Relaxed structures from a DFT study of a Si dangling bond (backed by three Si) near the interface of HfSiO4 on Si(001)

They can include metastable forms and reference structures, such as a clean host or a free molecule. Learned potentials proposed many of the starting structures, and made any amorphous part.

A reaction's end (H5Hf19O89Si123, net moment 1 μB), relaxed in r2SCAN:
236
Lattice="10.8885 0 0 0 10.8885 0 -1.2979 0.0441 32.6726" pbc="T T T"
O 9.257 1.439 0.138
O 1.224 3.945 0.06
O 3.607 6.825 0.07
Si 4.838 5.779 0.432
Si 5.637 10.251 0.437
Si 0.263 5.226 0.453
Si 8.113 2.507 0.629
Si 7.447 8.659 0.613
Si 10.359 0.355 0.688
Si 2.299 2.891 0.742
Si 2.559 7.931 0.717
Si 9.342 4.186 1.727
Si 6.494 1.242 1.761
Si 6.469 6.88 1.783
Si 3.855 9.535 1.846
Si 3.861 4.157 1.9
Si 9.203 9.576 1.878
Si 1.058 1.42 2.037
Si 1.119 6.73 2.056
Si 5.21 2.694 3.146
Si 7.907 5.499 3.081
Si 2.486 0.006 3.223
Si 10.577 8.181 3.215
Si 7.872 0.033 3.275
Si 10.598 2.853 3.283
Si 5.143 8.158 3.272
Si 2.524 5.436 3.381
Si 6.585 4.094 4.491
Si 3.827 1.393 4.571
Si 9.245 1.431 4.596
Si 9.212 6.825 4.559
Si 1.102 9.532 4.563
Si 6.519 9.539 4.615
Si 1.1 4.108 4.68
Si 3.845 6.833 4.692
Si 10.637 0.04 5.912
Si 7.901 2.778 5.948
Si 5.243 5.435 5.938
Si 5.168 0.033 5.954
Si 2.466 2.717 5.977
Si 10.598 5.498 5.954
Si 2.447 8.206 5.981
Si 7.886 8.177 5.958
Si 1.1 1.362 7.332
Si 6.542 1.401 7.295
Si 3.849 4.098 7.294
Si 9.264 4.123 7.328
Si 1.078 6.844 7.315
Si 6.558 6.807 7.341
Si 3.814 9.568 7.338
Si 9.276 9.559 7.275
Si 7.91 0.026 8.632
Si 2.473 5.474 8.63
Si 2.459 0.024 8.714
Si -0.258 2.749 8.676
Si 5.198 2.751 8.668
Si 7.921 5.468 8.716
Si -0.267 8.211 8.663
Si 5.182 8.185 8.682
Si 3.854 1.4 10.036
Si 9.243 1.38 10.016
Si 1.14 4.118 10.01
Si 3.802 6.823 10.033
Si 9.286 6.857 10.047
Si 6.572 9.556 10.024
Si 6.536 4.104 10.058
Si 1.091 9.533 10.054
Si -0.288 0.017 11.369
Si 5.215 0.03 11.387
Si 7.879 2.715 11.404
Si 2.522 2.787 11.382
Si -0.204 5.496 11.364
Si 5.168 5.48 11.402
Si 2.454 8.171 11.422
Si 7.916 8.203 11.415
Si 1.136 1.382 12.629
Si 9.294 4.12 12.642
Si 3.859 9.546 12.729
Si 6.518 1.37 12.828
Si 3.857 4.131 12.826
Si 1.124 6.809 12.826
Si 6.523 6.843 12.756
Si 9.266 9.57 12.792
Si -0.196 2.76 13.927
Si 2.475 0.049 14.007
Si 7.913 5.424 14.004
Si -0.266 8.191 14.145
Si 5.18 2.751 14.227
Si 2.515 5.48 14.23
Si 5.192 8.229 14.164
Si 7.884 10.893 14.189
Si 9.355 1.456 15.298
Si 1.077 4.044 15.423
Si 9.144 6.85 15.398
Si 1.193 9.571 15.409
Si 3.688 1.396 15.513
Si 6.663 4.087 15.51
Si 3.904 6.848 15.629
Si 6.539 9.548 15.645
Si -0.1 0.195 16.616
Si -0.478 5.319 16.578
Si 5.787 5.893 16.711
Si 8.381 2.982 16.782
Si 7.409 7.662 16.82
Si 4.907 10.801 16.833
Si 2.027 2.456 16.903
Si 2.759 8.525 16.85
O 9.375 4.224 17.239
O 0.916 1.279 17.403
O 3.875 9.637 17.535
H 10.005 10.327 17.623
O 0.338 6.197 17.672
O 5.343 0.837 18.123
O 8.199 2.062 18.088
O 5.789 5.359 18.284
O 2.077 8.214 18.309
O 2.378 2.996 18.389
O 7.7 7.772 18.419
H 5.054 5.249 18.928
H 7.003 5.748 19.287
Hf 0.539 7.188 19.319
O 3.111 0.637 19.613
Si 4.742 1.002 19.61
O -0.359 0.449 19.843
O 9.883 8.554 19.783
Hf 3.166 9.417 19.928
Hf 8.793 1.724 19.955
Hf 1.46 2.071 19.961
O 9.776 5.881 19.977
O -0.162 3.25 20.116
O 4.095 7.709 20.15
O 5.025 2.452 20.245
O 7.457 0.392 20.293
O 4.21 5.034 20.277
Hf 8.163 7.247 20.301
O 1.233 9.233 20.347
O 1.855 6.271 20.398
O 8.283 3.634 20.456
Si -0.278 9.838 20.518
O 5.152 10.533 20.473
Si 9.678 4.388 20.698
Si 3.418 6.376 20.811
Si 4.156 3.589 21.049
O 2.619 3.149 21.111
O 7.532 8.964 21.235
Si 6.582 10.348 21.428
O 6.965 6.235 21.709
O 1.344 0.937 21.885
O 9.287 1.659 22.108
O 3.132 9.762 22.069
O -0.677 9.901 22.08
O 9.943 4.725 22.271
O 9.236 7.335 22.311
O 3.574 6.537 22.384
O 4.838 3.885 22.514
O 5.694 9.235 22.606
Si 2.628 0.301 22.723
O 6.88 0.542 22.651
O 3.798 1.36 22.919
Si 7.971 1.655 23.122
Si 9.627 6.025 23.198
Hf 7.31 7.994 23.165
Hf -0.223 0.396 23.319
Hf 6.512 5.046 23.346
O 7.256 3.082 23.373
Hf 4.109 8.188 23.357
O 5.706 6.974 23.937
O 2.052 8.003 24.031
O 8.232 5.862 24.052
O 1.816 10.91 24.112
Hf 4.559 2.669 24.214
O 0.015 6.197 24.154
O 8.862 0.988 24.354
O 7.835 9.116 24.644
Si 1.307 6.819 24.877
O 5.636 1.266 25.028
O -0.264 10.024 24.961
O 5.587 4.377 25.184
O 2.405 5.664 25.213
O 3.949 9.218 25.177
O 2.991 3.112 25.333
Hf 1.711 9.43 25.729
Hf 8.826 10.305 25.793
Si 2.504 4.389 26.207
O 0.923 7.676 26.199
Si 5.882 1.079 26.592
Si 4.504 9.256 26.705
O 7.422 0.668 26.922
O 1.045 4.271 26.935
O 9.81 1.173 26.95
O 5.631 8.15 27.068
O 5.042 10.712 27.114
Hf 5.688 4.412 27.223
O 1.187 10.627 27.225
O 5.598 2.482 27.305
O 3.564 4.611 27.448
O 8.957 9.163 27.405
O 3.134 9.083 27.532
O 7.609 4.708 27.735
Si 0.187 0.775 27.819
O 1.113 2.013 28.397
Si 5.785 7.642 28.627
Hf 8.389 1.091 28.677
O 5.173 6.135 28.652
Hf 0.583 4.091 28.782
O 9.553 3.205 28.887
Si 8.456 8.885 28.907
Si 8.631 4.598 28.984
O 7.369 7.671 29.003
O 3.523 0.844 29.058
O -0.938 5.61 29.057
O -0.607 0.3 29.186
O 5.234 3.799 29.547
O 7.824 10.261 29.47
Si 2.295 1.693 29.576
O 1.607 5.714 29.641
O 4.892 8.561 29.592
Hf 3.664 5.04 29.701
Hf 3.337 9.776 29.664
O 7.159 2.072 29.786
O -1.099 8.505 29.821
O 2.392 3.305 29.894
O 1.605 8.77 29.925
O 7.708 4.552 30.328
Si 6.536 3.398 30.43
Hf 0.167 7.015 30.393
O 1.565 0.665 30.607
Hf 0.185 10.097 30.736
O 3.978 5.385 31.587
O 3.849 10.266 31.561
O -0.954 6.098 31.721
H 6.579 8.3 31.918
O 6.11 3.193 31.967
O -1.043 10.79 32.046
O 0.401 8.422 32.058
H 1.709 2.231 32.326

A reaction's end (H5Hf19O89Si123, net moment 1 μB), relaxed in r2SCAN:
236
Lattice="10.8885 0 0 0 10.8885 0 -1.2979 0.0441 32.6726" pbc="T T T"
O 9.253 1.434 0.133
O 1.223 3.943 0.059
O 3.602 6.82 0.068
Si 4.833 5.776 0.438
Si 5.636 10.246 0.441
Si 0.261 5.222 0.458
Si 8.111 2.503 0.628
Si 7.443 8.651 0.62
Si 10.356 0.351 0.688
Si 2.294 2.886 0.745
Si 2.557 7.928 0.719
Si 9.34 4.18 1.732
Si 6.493 1.238 1.766
Si 6.465 6.873 1.792
Si 3.858 4.15 1.905
Si 3.854 9.529 1.851
Si 9.201 9.569 1.881
Si 1.055 1.413 2.041
Si 1.117 6.727 2.059
Si 7.904 5.489 3.091
Si 5.207 2.685 3.153
Si 10.573 8.173 3.224
Si 2.482 10.886 3.231
Si 7.87 0.024 3.282
Si 10.595 2.843 3.291
Si 5.139 8.15 3.282
Si 2.521 5.429 3.387
Si 6.583 4.082 4.502
Si 3.825 1.381 4.581
Si 9.243 1.42 4.607
Si 9.21 6.814 4.57
Si 1.1 9.521 4.574
Si 6.518 9.528 4.625
Si 1.099 4.098 4.689
Si 3.842 6.822 4.702
Si 10.634 0.027 5.926
Si 5.24 5.422 5.949
Si 5.165 0.02 5.967
Si 2.464 2.706 5.99
Si 7.898 2.765 5.961
Si 10.596 5.485 5.967
Si 2.444 8.193 5.993
Si 7.883 8.163 5.973
Si 1.099 1.348 7.348
Si 6.541 1.386 7.31
Si 3.849 4.084 7.31
Si 9.263 4.108 7.343
Si 1.076 6.829 7.33
Si 9.274 9.544 7.292
Si 6.555 6.79 7.357
Si 3.812 9.553 7.353
Si 2.472 5.46 8.646
Si 7.906 10.897 8.649
Si -0.261 2.732 8.694
Si 5.197 2.734 8.684
Si 7.918 5.449 8.734
Si -0.268 8.194 8.682
Si 5.178 8.167 8.7
Si 2.457 10.895 8.731
Si 9.242 1.359 10.035
Si 1.14 4.103 10.024
Si 6.571 9.533 10.042
Si 3.857 1.377 10.053
Si 6.538 4.079 10.081
Si 3.799 6.806 10.056
Si 9.282 6.839 10.066
Si 1.092 9.512 10.075
Si 7.879 2.686 11.429
Si 2.521 2.766 11.39
Si -0.207 5.477 11.376
Si 5.171 5.462 11.417
Si 2.452 8.154 11.448
Si 7.911 8.179 11.437
Si -0.293 10.881 11.385
Si 5.213 10.891 11.403
Si 1.134 1.361 12.633
Si 9.302 4.095 12.655
Si 3.858 4.11 12.831
Si 1.104 6.794 12.847
Si 6.515 6.824 12.784
Si 3.856 9.532 12.757
Si 9.262 9.546 12.817
Si 6.521 1.326 12.852
Si -0.193 2.734 13.921
Si 2.466 0.037 14.001
Si 7.923 5.412 14.001
Si 5.174 2.711 14.219
Si 2.5 5.455 14.217
Si -0.279 8.173 14.179
Si 5.197 8.199 14.184
Si 7.878 10.846 14.229
Si 9.372 1.422 15.299
Si 1.082 4.012 15.415
Si 9.133 6.814 15.434
Si 1.194 9.571 15.419
Si 3.683 1.366 15.512
Si 6.694 4.029 15.465
Si 3.866 6.832 15.611
Si 6.538 9.481 15.702
Si 5.76 5.861 16.529
Si -0.079 0.195 16.628
Si -0.465 5.281 16.569
Si 8.404 2.948 16.751
Si 2.752 8.516 16.833
Si 4.909 10.781 16.83
Si 2.041 2.445 16.887
Si 7.367 7.551 16.857
O 9.394 4.181 17.243
O 0.927 1.283 17.445
O 3.86 9.632 17.562
H 10.016 10.327 17.628
O 0.341 6.152 17.686
O 5.338 0.841 18.115
O 8.13 2.087 18.088
O 5.568 5.064 18.17
H 6.168 4.317 18.33
O 2.081 8.192 18.301
O 2.398 3.012 18.371
O 7.598 7.519 18.493
H 4.952 5.172 18.987
Hf 0.538 7.186 19.292
O 3.113 0.658 19.616
Si 4.741 1.018 19.597
O -0.364 0.48 19.823
O 9.878 8.584 19.758
Hf 8.789 1.747 19.932
Hf 1.449 2.088 19.914
Hf 3.162 9.43 19.864
O 9.767 5.908 19.989
O -0.174 3.272 20.113
O 5.026 2.491 20.202
O 4.095 7.727 20.15
O 7.463 0.415 20.293
O 4.23 5.061 20.256
O 1.236 9.265 20.31
O 8.264 3.672 20.414
O 1.854 6.277 20.387
Hf 8.203 7.312 20.356
Si -0.27 9.869 20.491
O 5.16 10.563 20.473
Si 9.665 4.408 20.693
Si 3.41 6.401 20.804
Si 4.144 3.6 21.036
O 2.608 3.178 21.079
O 7.56 9.012 21.263
Si 6.582 10.384 21.436
O 6.993 6.237 21.636
O 1.344 0.96 21.859
O 3.134 9.777 22.044
O 9.287 1.69 22.085
O -0.667 9.926 22.053
O 9.909 4.743 22.271
O 9.251 7.375 22.338
O 3.571 6.538 22.376
O 4.835 3.902 22.493
O 6.875 0.589 22.647
O 5.701 9.264 22.601
Si 2.628 0.319 22.691
O 3.795 1.386 22.891
Si 7.981 1.691 23.108
Si 9.622 6.045 23.204
Hf 7.312 8.028 23.191
Hf -0.216 0.42 23.296
O 7.28 3.127 23.349
Hf 6.506 5.062 23.324
Hf 4.093 8.218 23.322
O 5.703 6.989 23.894
O 8.21 5.908 24.039
O 2.044 8.013 24.009
O 1.82 0.039 24.084
Hf 4.538 2.691 24.205
O 0.011 6.194 24.159
O 8.872 1.024 24.337
O 7.811 9.166 24.652
Si 1.304 6.835 24.868
O -0.265 10.047 24.936
O 5.63 1.3 25.012
O 5.585 4.394 25.158
O 2.401 5.683 25.209
O 3.952 9.224 25.151
O 2.974 3.13 25.323
Hf 1.714 9.451 25.711
Hf 8.838 10.347 25.79
Si 2.494 4.407 26.206
O 0.917 7.701 26.181
Si 5.879 1.1 26.576
Si 4.503 9.266 26.683
O 7.422 0.706 26.909
O 9.812 1.19 26.944
O 1.038 4.29 26.933
O 5.622 8.153 27.045
O 5.052 10.72 27.083
Hf 5.682 4.428 27.214
O 1.183 10.649 27.199
O 5.577 2.5 27.289
O 3.561 4.627 27.438
O 8.962 9.192 27.392
O 3.129 9.107 27.505
O 7.604 4.712 27.726
Si 0.189 0.791 27.814
O 1.116 2.027 28.39
O 5.174 6.145 28.643
Si 5.784 7.654 28.608
Hf 8.389 1.105 28.675
Hf 0.58 4.103 28.783
O 9.55 3.212 28.884
Si 8.46 8.899 28.893
O 3.528 0.856 29.044
Si 8.627 4.605 28.978
O 7.37 7.686 28.974
O -0.943 5.616 29.05
O -0.603 0.31 29.178
O 5.232 3.811 29.539
O 7.823 10.272 29.457
Si 2.301 1.704 29.567
O 1.603 5.723 29.64
O 4.893 8.578 29.567
Hf 3.663 5.052 29.705
Hf 3.338 9.792 29.667
O 7.152 2.083 29.771
O -1.1 8.514 29.81
O 2.396 3.316 29.889
O 1.609 8.782 29.916
O 7.703 4.561 30.32
Si 6.531 3.407 30.427
Hf 0.162 7.021 30.399
O 1.574 0.668 30.593
Hf 0.187 10.103 30.733
O 3.976 5.387 31.588
O 3.851 10.266 31.559
O -0.954 6.095 31.721
H 6.571 8.287 31.924
O 6.111 3.193 31.963
O -1.043 10.793 32.041
O 0.405 8.424 32.052
H 1.702 2.226 32.327

A reaction's end (H5Hf19O89Si123, net moment 1 μB), relaxed in r2SCAN:
236
Lattice="10.8885 0 0 0 10.8885 0 -1.2979 0.0441 32.6726" pbc="T T T"
O 9.25 1.449 0.133
O 1.211 3.959 0.055
O 3.599 6.833 0.066
Si 4.831 5.789 0.435
Si 5.631 10.261 0.429
Si 0.25 5.239 0.452
Si 8.104 2.514 0.628
Si 7.44 8.67 0.61
Si 10.354 0.366 0.68
Si 2.286 2.905 0.737
Si 2.554 7.94 0.717
Si 9.328 4.2 1.722
Si 6.482 1.253 1.757
Si 6.459 6.895 1.783
Si 3.846 9.551 1.838
Si 3.849 4.17 1.898
Si 9.194 9.589 1.872
Si 1.047 1.434 2.032
Si 1.107 6.744 2.053
Si 5.198 2.706 3.142
Si 7.895 5.513 3.079
Si 2.474 0.02 3.217
Si 10.565 8.195 3.212
Si 7.861 0.045 3.269
Si 10.585 2.868 3.277
Si 5.132 8.176 3.266
Si 2.511 5.45 3.377
Si 6.569 4.111 4.487
Si 3.812 1.409 4.567
Si 9.229 1.448 4.588
Si 9.197 6.842 4.556
Si 1.088 9.549 4.558
Si 6.505 9.556 4.61
Si 1.084 4.124 4.675
Si 3.829 6.854 4.682
Si 5.153 0.05 5.95
Si 10.62 0.059 5.904
Si 7.886 2.795 5.942
Si 5.223 5.457 5.928
Si 2.45 2.735 5.971
Si 10.583 5.515 5.95
Si 2.432 8.223 5.974
Si 7.87 8.194 5.954
Si 1.079 1.383 7.325
Si 6.525 1.422 7.289
Si 3.827 4.125 7.285
Si 9.246 4.141 7.323
Si 6.535 6.827 7.334
Si 1.061 6.864 7.309
Si 3.796 9.586 7.331
Si 9.257 9.582 7.268
Si 7.892 0.047 8.629
Si 2.448 5.493 8.63
Si 2.439 0.045 8.703
Si -0.279 2.767 8.675
Si 5.18 2.784 8.651
Si 7.898 5.487 8.705
Si -0.283 8.235 8.652
Si 5.161 8.205 8.679
Si 3.831 1.437 10.008
Si 9.222 1.4 10.019
Si 1.111 4.139 10.013
Si 3.779 6.844 10.03
Si 9.261 6.882 10.025
Si 1.07 9.558 10.046
Si 6.551 9.578 10.019
Si 6.519 4.124 10.054
Si -0.308 0.037 11.37
Si 5.193 0.082 11.354
Si 7.857 2.735 11.41
Si 2.502 2.804 11.374
Si -0.253 5.519 11.353
Si 5.149 5.5 11.395
Si 2.428 8.197 11.414
Si 7.904 8.222 11.404
Si 1.11 1.408 12.631
Si 9.251 4.152 12.658
Si 6.507 6.869 12.742
Si 3.832 9.615 12.682
Si 6.492 1.389 12.831
Si 3.839 4.145 12.813
Si 1.068 6.836 12.801
Si 9.244 9.588 12.794
Si -0.214 2.799 13.925
Si 2.444 0.064 14.009
Si 7.854 5.44 14.039
Si 5.194 8.326 14.078
Si 7.861 0.018 14.193
Si 5.158 2.771 14.238
Si 2.468 5.505 14.168
Si -0.303 8.205 14.16
Si 9.336 1.481 15.282
Si 1.076 4.071 15.422
Si 3.873 6.943 15.427
Si 9.103 6.858 15.422
Si 1.171 9.578 15.425
Si 3.672 1.401 15.511
Si 6.612 4.096 15.577
Si 6.537 9.542 15.664
Si -0.121 0.22 16.603
Si -0.492 5.33 16.574
Si 5.604 5.947 16.617
Si 8.374 2.988 16.791
Si 2.775 8.518 16.828
Si 4.905 10.81 16.828
Si 2.023 2.469 16.901
Si 7.337 7.59 16.857
O 9.376 4.225 17.246
O 0.896 1.303 17.387
O 3.88 9.639 17.533
H 9.968 10.368 17.61
O 0.321 6.214 17.666
O 4.796 5.714 18.012
O 5.348 0.84 18.122
O 8.21 2.063 18.099
O 2.15 8.158 18.304
O 2.39 2.978 18.394
O 7.615 7.593 18.476
H 5.101 5.264 18.81
Hf 0.599 7.156 19.323
H 7.391 5.165 19.521
O 3.138 0.62 19.633
Si 4.767 0.983 19.619
O -0.329 0.418 19.833
O 9.906 8.521 19.774
Hf 8.833 1.69 19.948
Hf 3.206 9.382 19.906
Hf 1.505 2.061 19.973
O 9.839 5.861 20.013
O -0.13 3.223 20.146
O 7.505 0.354 20.287
O 5.071 2.419 20.279
Hf 8.213 7.224 20.336
O 4.137 7.711 20.259
O 1.263 9.193 20.322
O 8.318 3.634 20.441
O 4.335 5.01 20.392
O 1.929 6.209 20.363
Si -0.245 9.807 20.505
O 5.192 10.507 20.462
Si 9.726 4.368 20.725
Si 3.474 6.33 20.841
O 2.665 3.132 21.122
Si 4.209 3.555 21.096
O 7.574 8.941 21.248
Si 6.614 10.325 21.431
O 7.012 6.197 21.692
O 1.365 0.922 21.889
O 9.316 1.64 22.091
O 3.153 9.751 22.066
O -0.638 9.873 22.068
O 9.956 4.699 22.302
O 9.268 7.32 22.334
O 3.545 6.497 22.426
O 6.903 0.546 22.635
O 4.875 3.825 22.576
O 5.727 9.224 22.605
Si 2.646 0.283 22.726
O 3.809 1.344 22.943
Si 8.005 1.648 23.112
Si 9.646 6.007 23.223
Hf 7.33 7.977 23.183
Hf -0.199 0.368 23.314
Hf 4.113 8.174 23.328
O 7.339 3.093 23.368
Hf 6.535 5.013 23.369
O 5.721 6.952 23.914
O 2.059 7.995 24.038
O 8.243 5.864 24.069
O 1.829 10.89 24.112
O 0.03 6.174 24.18
O 8.89 0.973 24.341
Hf 4.536 2.648 24.261
O 7.842 9.114 24.651
Si 1.324 6.81 24.888
O 5.66 1.256 25.029
O -0.25 10.005 24.961
O 5.603 4.352 25.197
O 2.422 5.656 25.227
O 3.974 9.195 25.16
O 2.967 3.094 25.372
Hf 1.73 9.418 25.733
Hf 8.844 10.304 25.793
Si 2.499 4.388 26.23
O 0.94 7.667 26.21
Si 5.897 1.065 26.595
Si 4.523 9.235 26.689
O 7.441 0.675 26.924
O -1.063 1.172 26.946
O 1.039 4.288 26.953
O 5.64 8.123 27.062
O 5.07 10.686 27.107
Hf 5.691 4.396 27.242
O 1.204 10.63 27.22
O 5.585 2.464 27.305
O 8.965 9.161 27.405
O 3.566 4.61 27.463
O 3.148 9.077 27.515
O 7.612 4.692 27.744
Si 0.203 0.777 27.813
O 1.124 2.017 28.396
Si 5.795 7.634 28.627
Hf 8.405 1.094 28.68
O 5.184 6.127 28.665
Hf 0.586 4.091 28.799
O 9.559 3.198 28.901
Si 8.465 8.886 28.907
O 3.528 0.843 29.048
Si 8.635 4.59 28.994
O 7.378 7.671 29.004
O -0.936 5.604 29.066
O -0.592 0.298 29.179
O 5.237 3.793 29.542
O 7.836 10.264 29.469
Si 2.305 1.694 29.574
O 4.9 8.56 29.581
Hf 3.666 5.042 29.709
O 1.611 5.714 29.653
Hf 3.346 9.776 29.654
O 7.162 2.069 29.78
O -1.09 8.509 29.819
O 2.401 3.305 29.9
O 1.614 8.776 29.922
O 7.709 4.547 30.335
Si 6.536 3.392 30.429
Hf 0.17 7.02 30.399
O 1.574 0.672 30.609
Hf 0.193 10.104 30.737
O 3.854 10.27 31.549
O 3.98 5.389 31.593
O -0.965 6.114 31.721
H 6.569 8.309 31.914
O 6.098 3.19 31.962
O -1.043 10.804 32.038
O 0.4 8.431 32.055
H 1.696 2.246 32.321

A reaction's end (H5Hf19O89Si123, net moment 1 μB), relaxed in r2SCAN:
236
Lattice="10.8885 0 0 0 10.8885 0 -1.2979 0.0441 32.6726" pbc="T T T"
O 9.253 1.435 0.133
O 1.213 3.941 0.056
O 3.6 6.82 0.064
Si 0.259 5.228 0.449
Si 4.834 5.778 0.43
Si 5.637 10.251 0.439
Si 8.111 2.506 0.627
Si 7.442 8.655 0.613
Si 10.357 0.354 0.683
Si 2.289 2.889 0.739
Si 2.56 7.929 0.72
Si 9.336 4.187 1.724
Si 6.489 1.243 1.758
Si 6.461 6.878 1.784
Si 3.852 9.535 1.845
Si 3.853 4.154 1.895
Si 9.198 9.573 1.873
Si 1.05 1.418 2.036
Si 1.113 6.73 2.053
Si 5.199 2.69 3.142
Si 7.897 5.494 3.08
Si 10.567 8.177 3.213
Si 2.476 10.89 3.221
Si 7.864 0.029 3.271
Si 10.588 2.851 3.281
Si 5.134 8.156 3.272
Si 2.515 5.432 3.377
Si 6.572 4.091 4.488
Si 3.815 1.389 4.568
Si 9.233 1.428 4.592
Si 9.2 6.822 4.557
Si 1.09 9.529 4.56
Si 6.509 9.537 4.613
Si 1.089 4.106 4.677
Si 3.832 6.832 4.687
Si 10.622 0.036 5.907
Si 7.886 2.772 5.945
Si 5.227 5.433 5.931
Si 5.154 0.028 5.951
Si 2.452 2.713 5.973
Si 10.584 5.494 5.952
Si 2.432 8.2 5.977
Si 7.872 8.172 5.956
Si 1.082 1.358 7.327
Si 6.526 1.397 7.293
Si 3.831 4.099 7.288
Si 9.247 4.117 7.325
Si 1.061 6.841 7.312
Si 6.54 6.803 7.337
Si 3.797 9.563 7.334
Si 9.259 9.556 7.272
Si 7.89 0.019 8.631
Si 2.451 5.468 8.628
Si 2.439 0.019 8.707
Si -0.279 2.741 8.674
Si 5.18 2.754 8.658
Si 7.9 5.46 8.711
Si -0.284 8.208 8.659
Si 5.162 8.18 8.679
Si 3.832 1.405 10.018
Si 9.221 1.373 10.017
Si 1.115 4.112 10.007
Si 3.78 6.817 10.03
Si 9.263 6.853 10.037
Si 6.551 9.549 10.023
Si 6.517 4.097 10.058
Si 1.071 9.53 10.052
Si 5.19 0.041 11.365
Si 7.856 2.705 11.41
Si 2.499 2.78 11.374
Si -0.24 5.487 11.355
Si 5.147 5.474 11.398
Si 2.433 8.168 11.419
Si 7.893 8.187 11.413
Si -0.312 10.898 11.369
Si 1.106 1.384 12.626
Si 9.258 4.12 12.65
Si 3.839 9.568 12.703
Si 6.492 1.356 12.832
Si 3.833 4.125 12.817
Si 1.087 6.798 12.807
Si 6.493 6.838 12.76
Si 9.239 9.557 12.79
Si -0.223 2.765 13.925
Si 2.44 0.035 13.993
Si 7.855 5.405 14.03
Si -0.301 8.167 14.14
Si 5.168 8.255 14.134
Si 5.146 2.739 14.227
Si 2.479 5.473 14.203
Si 7.852 10.867 14.195
Si 9.325 1.44 15.278
Si 1.063 4.037 15.424
Si 9.109 6.824 15.403
Si 1.162 9.546 15.394
Si 3.669 1.363 15.499
Si 3.86 6.878 15.544
Si 6.618 4.045 15.557
Si 6.532 9.506 15.676
Si 5.726 5.945 16.542
Si -0.142 0.16 16.587
Si -0.507 5.303 16.576
Si 8.37 2.948 16.787
Si 2.744 8.521 16.836
Si 4.904 10.786 16.829
Si 1.989 2.398 16.864
Si 7.38 7.579 16.87
O 9.357 4.195 17.235
O 0.889 1.231 17.36
O 3.863 9.635 17.538
H 9.963 10.31 17.609
O 0.238 6.212 17.689
O 2.977 5.473 17.827
O 5.348 0.828 18.114
O 8.213 2.034 18.1
H 2.614 4.617 18.136
H 3.865 5.458 18.207
O 2.054 8.252 18.302
O 2.323 2.945 18.365
O 7.652 7.555 18.491
Hf 0.59 7.168 19.321
O 3.139 0.647 19.628
Si 4.772 1.001 19.611
O 9.923 8.559 19.787
O -0.313 0.451 19.853
Hf 3.187 9.417 19.898
Hf 8.828 1.723 19.961
Hf 1.481 2.059 20.012
O 9.798 5.881 20.021
O 4.115 7.721 20.131
O 5.074 2.452 20.232
O -0.126 3.257 20.156
O 7.5 0.388 20.302
O 4.3 5.049 20.273
O 1.886 6.27 20.442
Hf 8.241 7.289 20.362
O 1.273 9.231 20.378
O 8.312 3.633 20.455
Si -0.232 9.841 20.529
O 5.192 10.538 20.475
Si 9.701 4.387 20.731
Si 3.472 6.367 20.791
Si 4.223 3.611 21.027
O 2.681 3.161 21.085
O 7.598 8.99 21.271
Si 6.616 10.362 21.445
O 7.038 6.226 21.657
O 1.381 0.945 21.905
O 9.328 1.663 22.114
O 3.174 9.766 22.074
O -0.641 9.909 22.087
O 9.947 4.722 22.307
O 3.636 6.547 22.368
O 9.291 7.359 22.351
O 4.89 3.878 22.51
O 5.738 9.246 22.608
Si 2.666 0.296 22.735
O 6.908 0.572 22.655
O 3.827 1.363 22.928
Si 8.012 1.673 23.127
Si 9.657 6.033 23.226
Hf 7.351 8.008 23.199
Hf -0.191 0.397 23.334
Hf 6.544 5.05 23.331
Hf 4.134 8.198 23.337
O 7.324 3.112 23.375
O 5.746 6.975 23.916
O 2.08 7.999 24.03
O 8.245 5.9 24.059
O 1.848 10.906 24.121
Hf 4.58 2.682 24.214
O 0.042 6.185 24.185
O 8.896 1 24.36
O 7.84 9.147 24.665
Si 1.342 6.82 24.884
O 5.677 1.293 25.023
O -0.238 10.024 24.968
O 5.618 4.388 25.173
O 2.44 5.665 25.214
O 3.981 9.215 25.17
O 3.011 3.113 25.336
Hf 1.747 9.43 25.737
Hf 8.857 10.325 25.807
Si 2.526 4.39 26.21
O 0.962 7.676 26.207
Si 5.909 1.095 26.588
Si 4.536 9.265 26.696
O 7.447 0.687 26.929
O 1.067 4.277 26.935
O -1.052 1.178 26.954
O 5.661 8.161 27.068
O 5.067 10.725 27.096
Hf 5.711 4.425 27.217
O 1.207 10.625 27.231
O 5.615 2.495 27.302
O 3.587 4.615 27.449
O 8.978 9.172 27.411
O 3.163 9.095 27.523
O 7.629 4.714 27.736
Si 0.212 0.778 27.824
O 1.137 2.018 28.396
O 5.192 6.144 28.648
Si 5.806 7.651 28.627
Hf 8.412 1.101 28.686
Hf 0.602 4.097 28.782
O 9.572 3.208 28.891
Si 8.476 8.893 28.912
Si 8.65 4.602 28.987
O 7.389 7.678 29.007
O 3.545 0.849 29.057
O -0.919 5.613 29.056
O -0.586 0.306 29.19
O 5.254 3.809 29.543
O 7.844 10.269 29.474
Si 2.318 1.699 29.576
O 1.624 5.719 29.639
O 4.911 8.569 29.588
Hf 3.682 5.048 29.699
Hf 3.354 9.782 29.664
O 7.174 2.078 29.786
O -1.079 8.512 29.823
O 2.413 3.311 29.894
O 1.624 8.775 29.926
O 7.726 4.557 30.33
Si 6.55 3.405 30.43
Hf 0.184 7.019 30.397
O 1.587 0.669 30.605
Hf 0.203 10.102 30.741
O 3.986 5.39 31.586
O 3.857 10.267 31.56
O -0.944 6.102 31.717
H 6.569 8.295 31.917
O 6.115 3.198 31.964
O -1.036 10.797 32.041
O 0.408 8.428 32.058
H 1.697 2.228 32.323
